Relaxed surfaces of Cd2Rh2O7 (Fd-3m)

Miller indices refer to the conventional cell with roughly a = 10.0 Å. A slab's termination, or an adsorbate's site, needn't be the most stable one. Unless it was free, the lattice is the bulk crystal's, which may come from another functional.

A (111) slab (8 Cd, 28 O and 8 Rh atoms, net moment 6.4 μB), relaxed in RPBE with the first 18 atoms held:
44
Lattice="7.2649 0 0 -3.6325 6.2916 0 0 0 24.7606" pbc="T T F"
O 4.005 0.215 10.765
O 6.892 0.215 10.765
O 5.449 2.715 10.765
Rh 0 2.097 11.202
Rh 3.632 2.097 11.202
Cd -1.816 5.243 11.202
Rh 1.816 5.243 11.202
O 1.816 1.479 11.639
O 0.373 3.979 11.639
O 3.259 3.979 11.639
O -0.373 1.882 13.122
O 4.005 1.882 13.122
O 1.816 5.674 13.122
O -1.816 5.243 13.426
Cd 1.816 1.049 14.168
Rh 5.449 1.049 14.168
Cd 0 4.194 14.168
Cd 3.632 4.194 14.168
O 1.816 1.507 7.258
O 0.397 3.965 7.258
O 3.236 3.965 7.258
O 5.449 1.049 7.623
Rh 1.816 3.146 8.106
Cd 3.652 0.011 8.238
Cd 7.245 0.011 8.238
Cd 5.449 3.123 8.238
O -1.816 5.243 8.913
O 0.374 2.313 9.323
O 3.258 2.313 9.323
O 1.816 4.811 9.323
O 1.816 3.146 14.885
O 3.941 0.178 15.225
O 6.956 0.178 15.225
O 5.449 2.789 15.225
Rh 3.68 0.028 17.126
Rh 7.217 0.028 17.126
O 1.816 0.669 17.101
Cd 1.816 3.146 17.141
Rh 5.449 3.091 17.126
O -0.329 4.384 17.101
O 3.961 4.384 17.101
O -0.367 1.886 17.527
O 3.999 1.886 17.527
O 1.816 5.666 17.527

A (111) slab (8 Cd, 28 O and 8 Rh atoms, net moment 6.6 μB), relaxed in RPBE with the first 22 atoms held:
44
Lattice="7.2649 0 0 -3.6325 6.2916 0 0 0 24.7606" pbc="T T F"
O 1.816 1.507 6.008
O 0.397 3.965 6.008
O 3.236 3.965 6.008
O 5.449 1.049 6.373
Rh 1.816 3.146 6.856
Cd 3.652 0.011 6.988
Cd 7.245 0.011 6.988
Cd 5.449 3.123 6.988
O -1.816 5.243 7.663
O 0.374 2.313 8.073
O 3.258 2.313 8.073
O 1.816 4.811 8.073
O 4.005 0.215 9.515
O 6.892 0.215 9.515
O 5.449 2.715 9.515
Rh 0 2.097 9.952
Rh 3.632 2.097 9.952
Cd -1.816 5.243 9.952
Rh 1.816 5.243 9.952
O 1.816 1.479 10.389
O 0.373 3.979 10.389
O 3.259 3.979 10.389
O -0.374 1.881 11.886
O 4.007 1.881 11.886
O 1.816 5.675 11.886
O -1.816 5.243 12.2
Cd 1.816 1.081 12.81
Cd 0.028 4.178 12.81
Cd 3.605 4.178 12.81
Rh 5.449 1.049 12.968
O 1.816 3.146 13.615
O 3.948 0.182 13.99
O 6.949 0.182 13.99
O 5.449 2.781 13.99
Rh 3.679 0.027 15.879
Rh 7.219 0.027 15.879
O 1.816 0.668 15.873
Cd 1.816 3.146 15.87
Rh 5.449 3.093 15.879
O -0.33 4.385 15.873
O 3.962 4.385 15.873
O -0.363 1.888 16.279
O 3.996 1.888 16.279
O 1.816 5.662 16.279

A (111) slab (8 Cd, 28 O and 8 Rh atoms, net moment 6.6 μB), relaxed in RPBE with the first 22 atoms held:
44
Lattice="7.2649 0 0 -3.6325 6.2916 0 0 0 24.7606" pbc="T T F"
O -0.367 1.886 5.984
O 3.999 1.886 5.984
O 1.816 5.666 5.984
Rh 3.68 0.028 6.384
Rh 7.217 0.028 6.384
O 1.816 0.669 6.409
Cd 1.816 3.146 6.37
Rh 5.449 3.091 6.384
O -0.329 4.384 6.409
O 3.961 4.384 6.409
O 3.941 0.178 8.286
O 6.956 0.178 8.286
O 5.449 2.789 8.286
O 1.816 3.146 8.625
Cd 1.816 1.049 9.343
Rh 5.449 1.049 9.343
Cd 0 4.194 9.343
Cd 3.632 4.194 9.343
O -1.816 5.243 10.084
O -0.373 1.882 10.389
O 4.005 1.882 10.389
O 1.816 5.674 10.389
O 1.816 1.468 11.844
O 0.363 3.985 11.844
O 3.269 3.985 11.844
Rh 0.002 2.098 12.305
Rh 3.631 2.098 12.305
Cd -1.816 5.243 12.34
Rh 1.816 5.241 12.305
O 3.987 0.205 12.716
O 6.91 0.205 12.716
O 5.449 2.737 12.716
O 0.376 2.314 14.179
O 3.256 2.314 14.179
O 1.816 4.809 14.179
O -1.816 5.243 14.624
Cd 3.652 0.011 15.282
Cd 7.245 0.011 15.282
Cd 5.449 3.123 15.282
Rh 1.816 3.146 15.402
O 5.449 1.049 15.883
O 1.816 1.508 16.251
O 0.398 3.965 16.251
O 3.235 3.965 16.251

A (111) slab with OH added as an adsorbate (8 Cd, 1 H, 29 O and 8 Rh atoms, net moment 6.2 μB), relaxed in RPBE with the first 22 atoms held:
46
Lattice="7.2649 0 0 -3.6325 6.2916 0 0 0 24.7606" pbc="T T F"
O 1.816 1.507 6.008
O 0.397 3.965 6.008
O 3.236 3.965 6.008
O 5.449 1.049 6.373
Rh 1.816 3.146 6.856
Cd 3.652 0.011 6.988
Cd 7.245 0.011 6.988
Cd 5.449 3.123 6.988
O -1.816 5.243 7.663
O 0.374 2.313 8.073
O 3.258 2.313 8.073
O 1.816 4.811 8.073
O 4.005 0.215 9.515
O 6.892 0.215 9.515
O 5.449 2.715 9.515
Rh 0 2.097 9.952
Rh 3.632 2.097 9.952
Cd -1.816 5.243 9.952
Rh 1.816 5.243 9.952
O 1.816 1.479 10.389
O 0.373 3.979 10.389
O 3.259 3.979 10.389
O -0.369 1.879 11.884
O 4.019 1.881 11.873
O 1.819 5.675 11.878
O -1.836 5.249 12.199
Cd 0.009 4.183 12.803
Cd 1.75 1.073 12.867
Cd 3.575 4.24 12.857
Rh 5.461 1.039 12.952
O 1.798 3.161 13.602
O 3.913 0.2 13.924
O 5.482 2.784 13.955
O 6.871 0.186 14.06
O 1.763 0.683 15.728
O -0.366 4.403 15.741
Rh 3.616 0.034 15.78
Rh 5.408 3.116 15.813
O 3.93 4.377 15.809
Cd 1.785 3.158 15.867
Rh 7.171 0.04 16.086
O 3.933 1.897 16.19
O 1.728 5.681 16.291
O -0.441 1.949 16.366
O -3.307 6.1 17.991
H -0.14 0.521 18.467

A (111) slab with OH added as an adsorbate (8 Cd, 1 H, 29 O and 8 Rh atoms, net moment 5.6 μB), relaxed in RPBE with the first 22 atoms held:
46
Lattice="7.2649 0 0 -3.6325 6.2916 0 0 0 24.7606" pbc="T T F"
O -0.367 1.886 5.984
O 3.999 1.886 5.984
O 1.816 5.666 5.984
Rh 3.68 0.028 6.384
Rh 7.217 0.028 6.384
O 1.816 0.669 6.409
Cd 1.816 3.146 6.37
Rh 5.449 3.091 6.384
O -0.329 4.384 6.409
O 3.961 4.384 6.409
O 3.941 0.178 8.286
O 6.956 0.178 8.286
O 5.449 2.789 8.286
O 1.816 3.146 8.625
Cd 1.816 1.049 9.343
Rh 5.449 1.049 9.343
Cd 0 4.194 9.343
Cd 3.632 4.194 9.343
O -1.816 5.243 10.084
O -0.373 1.882 10.389
O 4.005 1.882 10.389
O 1.816 5.674 10.389
O 1.816 1.462 11.822
O 0.362 3.974 11.874
O 3.27 3.974 11.874
Rh 0.005 2.08 12.314
Rh 3.628 2.08 12.314
Rh 1.816 5.238 12.286
Cd -1.816 5.222 12.35
O 3.99 0.195 12.718
O 6.907 0.195 12.718
O 5.449 2.713 12.75
O 0.437 2.276 14.201
O 3.195 2.276 14.201
O 1.816 4.85 14.21
O -1.816 5.262 14.647
Cd 5.449 3.141 15.334
Rh 1.816 3.236 15.312
Cd 0.063 6.268 15.264
Cd 3.57 6.268 15.264
O 5.449 1.067 15.916
O 0.391 3.974 16.267
O 3.241 3.974 16.267
O 1.816 1.562 16.462
O 1.816 1.784 17.874
H 1.816 2.764 17.945

A (111) slab with O2H added as an adsorbate (8 Cd, 1 H, 30 O and 8 Rh atoms, net moment 7.9 μB), relaxed in RPBE with the first 22 atoms held:
47
Lattice="7.2649 0 0 -3.6325 6.2916 0 0 0 24.7606" pbc="T T F"
O 1.816 1.507 6.008
O 0.397 3.965 6.008
O 3.236 3.965 6.008
O 5.449 1.049 6.373
Rh 1.816 3.146 6.856
Cd 3.652 0.011 6.988
Cd 7.245 0.011 6.988
Cd 5.449 3.123 6.988
O -1.816 5.243 7.663
O 0.374 2.313 8.073
O 3.258 2.313 8.073
O 1.816 4.811 8.073
O 4.005 0.215 9.515
O 6.892 0.215 9.515
O 5.449 2.715 9.515
Rh 0 2.097 9.952
Rh 3.632 2.097 9.952
Cd -1.816 5.243 9.952
Rh 1.816 5.243 9.952
O 1.816 1.479 10.389
O 0.373 3.979 10.389
O 3.259 3.979 10.389
O -0.372 1.89 11.878
O 4.01 1.859 11.882
O 1.82 5.678 11.886
O -1.841 5.239 12.207
Cd 1.782 1.073 12.839
Cd 0.022 4.19 12.792
Cd 3.593 4.191 12.835
Rh 5.467 1.046 12.965
O 1.804 3.155 13.603
O 3.962 0.16 13.967
O 6.96 0.292 14.036
O 5.465 2.776 13.972
O 3.863 4.338 15.672
Rh 3.67 0.026 15.845
O 1.823 0.654 15.773
Rh 5.376 3.16 15.835
O -0.399 4.397 15.837
Cd 1.782 3.132 15.854
Rh 3.612 6.238 15.961
O 3.973 1.906 16.259
O 1.776 5.619 16.273
O -0.367 1.901 16.521
H -0.467 1.8 17.502
O -3.267 5.981 18.029
O -0.014 0.621 18.834

A (111) slab with O2H added as an adsorbate (8 Cd, 1 H, 30 O and 8 Rh atoms, net moment 3.5 μB), relaxed in RPBE with the first 22 atoms held:
47
Lattice="7.2649 0 0 -3.6325 6.2916 0 0 0 24.7606" pbc="T T F"
O -0.367 1.886 5.984
O 3.999 1.886 5.984
O 1.816 5.666 5.984
Rh 3.68 0.028 6.384
Rh 7.217 0.028 6.384
O 1.816 0.669 6.409
Cd 1.816 3.146 6.37
Rh 5.449 3.091 6.384
O -0.329 4.384 6.409
O 3.961 4.384 6.409
O 3.941 0.178 8.286
O 6.956 0.178 8.286
O 5.449 2.789 8.286
O 1.816 3.146 8.625
Cd 1.816 1.049 9.343
Rh 5.449 1.049 9.343
Cd 0 4.194 9.343
Cd 3.632 4.194 9.343
O -1.816 5.243 10.084
O -0.373 1.882 10.389
O 4.005 1.882 10.389
O 1.816 5.674 10.389
O 3.268 3.977 11.844
O 1.819 1.473 11.856
O 0.365 3.98 11.887
Rh 0.002 2.085 12.312
Rh 3.641 2.093 12.303
Cd -1.799 5.237 12.335
Rh 1.827 5.24 12.297
O 4.013 0.216 12.73
O 6.918 0.197 12.725
O 5.449 2.705 12.737
O 0.357 2.271 14.237
O 3.191 2.345 14.21
O 1.844 4.813 14.204
O -1.768 5.224 14.593
Cd 3.672 0.01 15.254
Cd 5.437 3.114 15.287
Rh 1.77 3.172 15.266
Cd 3.604 6.282 15.272
O 5.428 1.052 15.916
O 1.798 1.428 16.326
O 0.46 3.955 16.299
O 3.35 4.066 16.335
H 3.158 3.989 17.286
O 1.769 1.421 18.017
O 1.911 2.514 18.58

A (111) slab with O2H added as an adsorbate (8 Cd, 1 H, 30 O and 8 Rh atoms, net moment 6.1 μB), relaxed in RPBE with the first 22 atoms held:
47
Lattice="7.2649 0 0 -3.6325 6.2916 0 0 0 24.7606" pbc="T T F"
O 1.816 1.507 6.008
O 0.397 3.965 6.008
O 3.236 3.965 6.008
O 5.449 1.049 6.373
Rh 1.816 3.146 6.856
Cd 3.652 0.011 6.988
Cd 7.245 0.011 6.988
Cd 5.449 3.123 6.988
O -1.816 5.243 7.663
O 0.374 2.313 8.073
O 3.258 2.313 8.073
O 1.816 4.811 8.073
O 4.005 0.215 9.515
O 6.892 0.215 9.515
O 5.449 2.715 9.515
Rh 0 2.097 9.952
Rh 3.632 2.097 9.952
Cd -1.816 5.243 9.952
Rh 1.816 5.243 9.952
O 1.816 1.479 10.389
O 0.373 3.979 10.389
O 3.259 3.979 10.389
O -0.378 1.89 11.887
O 4.011 1.89 11.886
O 1.817 5.683 11.871
O -1.816 5.225 12.199
Cd 1.816 1.062 12.81
Cd -0.009 4.125 12.847
Cd 3.64 4.126 12.846
Rh 5.448 1.054 12.955
O 1.815 3.128 13.596
O 3.94 0.169 13.937
O 6.952 0.166 13.938
O 5.447 2.711 14.087
O 1.815 0.613 15.684
O -0.312 4.336 15.798
O 3.942 4.335 15.799
Rh 0.033 6.259 15.792
Rh 3.597 6.257 15.792
Cd 1.814 3.096 15.855
Rh 5.448 3.037 16.071
O 1.815 5.61 16.202
O -0.326 1.786 16.324
O 3.956 1.785 16.326
O -1.818 3.377 18.025
O -1.82 4.785 18.336
H -1.841 4.734 19.313
